Relaxed point defects in SbIMgNa2 (P4/nmm)

Each is one defect in a periodic cell, named by the atoms that it adds and removes. Nearby atoms may have rearranged, and its site needn't be the most stable one. Unless it was free, the lattice is the bulk crystal's, which may come from another functional.

One interstitial H atom (HI10Mg10Na20Sb10, charge +1), loosely relaxed in r2SCAN:
51
Lattice="-4.6116 -9.2232 0 -9.2232 4.6116 0 4.6116 0 -14.1937" pbc="T T T"
Mg -3.47 -5.769 -14.182
Mg -1.155 -3.455 -14.171
Mg 1.151 -1.181 -14.176
Mg -5.739 1.161 -14.185
Sb -8.071 -3.46 -12.648
Sb 1.161 -3.47 -12.407
Sb -3.494 -3.448 -12.443
Sb 1.138 1.137 -12.405
Sb -3.425 1.152 -12.429
Na -5.689 -5.837 -11.581
Na -1.226 -5.72 -11.601
Na -1.156 -1.157 -11.58
Na -5.671 -1.069 -11.58
Na -5.795 3.4 -11.594
H -7.419 -3.424 -11.044
Na -3.462 -8.084 -8.898
Na -3.464 -3.458 -8.9
Na 1.152 -3.466 -8.91
Na -3.445 1.153 -8.902
I -1.139 -5.792 -8.611
I -5.778 -5.738 -8.595
Na -8.088 -3.459 -8.581
I -5.786 -1.17 -8.595
I -1.156 -1.161 -8.595
I -5.736 3.473 -8.604
I -3.43 -8.061 -5.632
I -3.443 -3.455 -5.62
I -8.055 1.161 -5.639
I -3.428 1.159 -5.628
I -8.042 -3.458 -5.517
Na -5.726 -5.776 -5.302
Na -10.365 -1.133 -5.287
Na -5.734 -1.14 -5.294
Na -1.121 -1.15 -5.338
Na -5.752 3.452 -5.288
Na -8.038 1.113 -2.656
Na -3.454 -8.056 -2.643
Na -8.009 -3.461 -2.567
Na -3.446 -3.429 -2.632
Na -3.48 1.129 -2.649
Sb -10.343 -5.787 -1.79
Sb -5.736 -1.171 -1.756
Sb -10.351 -1.12 -1.786
Sb -5.734 -5.786 -1.709
Sb -1.114 -1.13 -1.718
Mg -10.291 -3.45 -0.108
Mg -8.005 3.346 -0.056
Mg -5.923 -8.074 -0.031
Mg -3.407 -5.654 -0.044
Mg -8.05 -1.135 -0.014
Mg -5.73 1.127 -0.014

One interstitial H atom (HI20Mg20Na40Sb20, charge -1), relaxed in r2SCAN:
101
Lattice="4.6116 13.8347 0 13.8347 -4.6116 0 4.6116 4.6116 -14.1937" pbc="T T T"
Mg 17.308 1.169 -14.177
Mg 10.36 3.478 -14.178
Mg 12.665 5.772 -14.181
Mg 17.317 5.756 -14.176
Mg 19.616 8.057 -14.18
Mg 12.663 10.356 -14.18
Mg 17.3 10.374 -14.189
Mg 10.362 12.664 -14.179
Mg 14.979 12.675 -14.187
Mg 19.601 12.691 -14.19
Mg 12.672 14.996 -14.19
Mg 17.283 14.994 -14.189
Mg 10.381 17.315 -14.173
Mg 8.064 5.97 -14.11
Mg 5.968 8.07 -14.114
Mg 10.183 8.064 -14.133
Mg 8.07 10.191 -14.141
H 8.044 8.036 -13.391
Sb 14.976 1.16 -12.43
Sb 5.725 5.735 -12.394
Sb 10.406 5.736 -12.402
Sb 14.992 5.766 -12.429
Sb 19.58 5.799 -12.402
Sb 10.398 10.393 -12.409
Sb 14.994 10.37 -12.433
Sb 19.604 10.386 -12.431
Sb 10.373 14.985 -12.427
Sb 14.979 14.979 -12.431
Na 8.078 3.494 -11.612
Na 12.691 3.462 -11.609
Na 17.329 3.47 -11.611
Na 12.662 8.051 -11.613
Na 17.3 8.068 -11.606
Na 8.077 12.647 -11.607
Na 12.665 12.677 -11.606
Na 17.285 12.685 -11.602
Na 21.901 12.676 -11.603
Na 8.073 8.09 -11.385
Na 10.386 1.155 -8.951
Na 14.992 5.758 -8.953
Na 14.978 10.377 -8.954
Na 10.381 14.98 -8.951
Na 14.972 1.151 -8.949
Na 5.75 5.762 -8.943
Na 10.378 5.765 -8.946
Na 5.763 10.386 -8.94
Na 10.364 10.378 -8.946
Na 19.597 10.382 -8.949
I 3.448 3.453 -8.58
I 8.074 3.453 -8.585
I 12.677 3.466 -8.59
I 17.291 3.463 -8.583
I 12.678 8.072 -8.586
I 17.282 8.071 -8.592
I 8.065 12.678 -8.582
I 12.685 12.67 -8.592
I 17.282 12.677 -8.583
I 8.08 8.077 -8.449
I 5.787 1.127 -5.625
I 10.373 1.153 -5.593
I 14.952 1.183 -5.621
I 5.788 5.783 -5.611
I 10.389 5.758 -5.583
I 14.989 5.774 -5.599
I 5.755 10.384 -5.581
I 10.378 10.381 -5.584
I 14.977 10.382 -5.595
I 19.567 10.359 -5.619
Na 3.461 3.477 -5.254
Na 12.676 -1.153 -5.193
Na 8.064 3.445 -5.196
Na 17.305 3.434 -5.194
Na 12.688 3.46 -5.209
Na 8.074 8.077 -5.158
Na 12.68 8.074 -5.236
Na 17.3 8.071 -5.24
Na 8.072 12.689 -5.192
Na 12.668 12.681 -5.242
Na 15.019 1.115 -2.589
Na 1.179 1.195 -2.586
Na 5.724 1.179 -2.589
Na 10.392 1.158 -2.572
Na 5.733 5.72 -2.587
Na 10.36 5.739 -2.571
Na 15.006 5.756 -2.582
Na 5.77 10.39 -2.561
Na 10.355 10.39 -2.568
Na 14.993 10.397 -2.578
Sb 3.46 3.459 -2.051
Sb 8.062 -1.149 -1.752
Sb 12.677 8.072 -1.751
Sb 17.293 8.081 -1.753
Sb 12.714 -1.148 -1.712
Sb 8.042 3.453 -1.72
Sb 12.69 3.459 -1.749
Sb 3.46 8.041 -1.722
Sb 8.063 8.064 -1.746
Sb 8.065 12.716 -1.711
Mg 10.381 -1.145 -0.002
Mg 10.371 3.452 0
Mg 3.463 10.373 -0.002

One interstitial H atom (HI20Mg20Na40Sb20, atomic moments summing to 0.3 μB), relaxed in r2SCAN:
101
Lattice="4.6116 13.8347 0 13.8347 -4.6116 0 4.6116 4.6116 -14.1937" pbc="T T T"
Mg 10.363 3.457 -14.169
Mg 14.977 3.473 -14.183
Mg 12.668 5.767 -14.164
Mg 17.283 5.768 -14.167
Mg 10.359 8.074 -14.159
Mg 14.979 8.073 -14.163
Mg 19.594 8.062 -14.16
Mg 8.065 10.362 -14.152
Mg 12.674 10.379 -14.16
Mg 17.29 10.375 -14.169
Mg 21.893 10.367 -14.166
Mg 10.372 12.683 -14.154
Mg 14.983 12.684 -14.168
Mg 19.588 12.667 -14.183
Mg 12.679 14.997 -14.161
Mg 17.29 14.988 -14.176
Sb 5.763 5.764 -12.484
Sb 15.005 1.154 -12.442
Sb 19.593 5.745 -12.406
Sb 10.359 5.765 -12.415
Sb 14.979 5.766 -12.409
Sb 10.368 10.37 -12.397
Sb 14.986 10.378 -12.408
Sb 19.595 10.376 -12.405
Sb 10.374 15.006 -12.416
Sb 14.985 14.992 -12.405
Na 12.681 3.451 -11.578
Na 17.268 3.457 -11.594
Na 12.665 8.073 -11.563
Na 17.293 8.075 -11.572
Na 8.069 12.67 -11.568
Na 12.689 12.683 -11.568
Na 17.283 12.685 -11.586
Na 21.895 12.692 -11.587
Na 8.063 3.534 -11.511
Na 8.05 7.988 -11.466
H 6.821 5.947 -10.773
Na 10.406 1.154 -8.928
Na 15.024 1.164 -8.905
Na 10.363 5.775 -8.897
Na 15 5.759 -8.936
Na 5.777 10.376 -8.895
Na 10.412 10.403 -8.891
Na 14.998 10.376 -8.934
Na 19.635 10.391 -8.93
Na 10.39 14.989 -8.936
Na 5.891 5.798 -8.707
I 3.512 3.492 -8.574
I 12.708 3.464 -8.569
I 17.34 3.45 -8.574
I 12.701 8.066 -8.558
I 17.305 8.069 -8.564
I 8.082 12.706 -8.558
I 12.708 12.68 -8.559
I 17.326 12.691 -8.572
I 8.128 3.408 -8.495
I 8.153 8.18 -8.445
I 5.771 1.16 -5.589
I 10.4 1.152 -5.58
I 15.007 1.166 -5.592
I 10.392 5.762 -5.573
I 14.994 5.76 -5.6
I 5.763 10.383 -5.577
I 10.416 10.406 -5.561
I 15.001 10.373 -5.599
I 19.605 10.381 -5.583
I 5.78 5.781 -5.533
Na 12.683 -1.142 -5.252
Na 8.076 3.446 -5.201
Na 3.458 3.463 -5.239
Na 12.702 3.464 -5.25
Na 17.302 3.476 -5.217
Na 8.112 8.098 -5.197
Na 12.685 8.075 -5.245
Na 17.3 8.062 -5.249
Na 8.087 12.689 -5.242
Na 12.706 12.694 -5.207
Na 1.141 1.137 -2.567
Na 5.773 1.155 -2.586
Na 10.361 1.182 -2.575
Na 14.976 1.161 -2.586
Na 10.374 5.752 -2.568
Na 14.986 5.751 -2.59
Na 5.75 10.349 -2.575
Na 10.366 10.376 -2.563
Na 14.954 10.38 -2.6
Na 5.753 5.771 -2.537
Sb 12.658 -1.124 -1.767
Sb 3.462 3.47 -1.757
Sb 17.259 8.027 -1.776
Sb 8.072 12.669 -1.758
Sb 8.056 -1.146 -1.734
Sb 8.06 3.461 -1.723
Sb 12.678 3.461 -1.729
Sb 3.453 8.058 -1.72
Sb 8.064 8.074 -1.723
Sb 12.67 8.067 -1.739
Mg 12.629 -3.467 -0.097
Mg 14.983 -1.143 -0.021
Mg 3.464 1.152 -0.03
Mg 5.754 12.665 -0.035
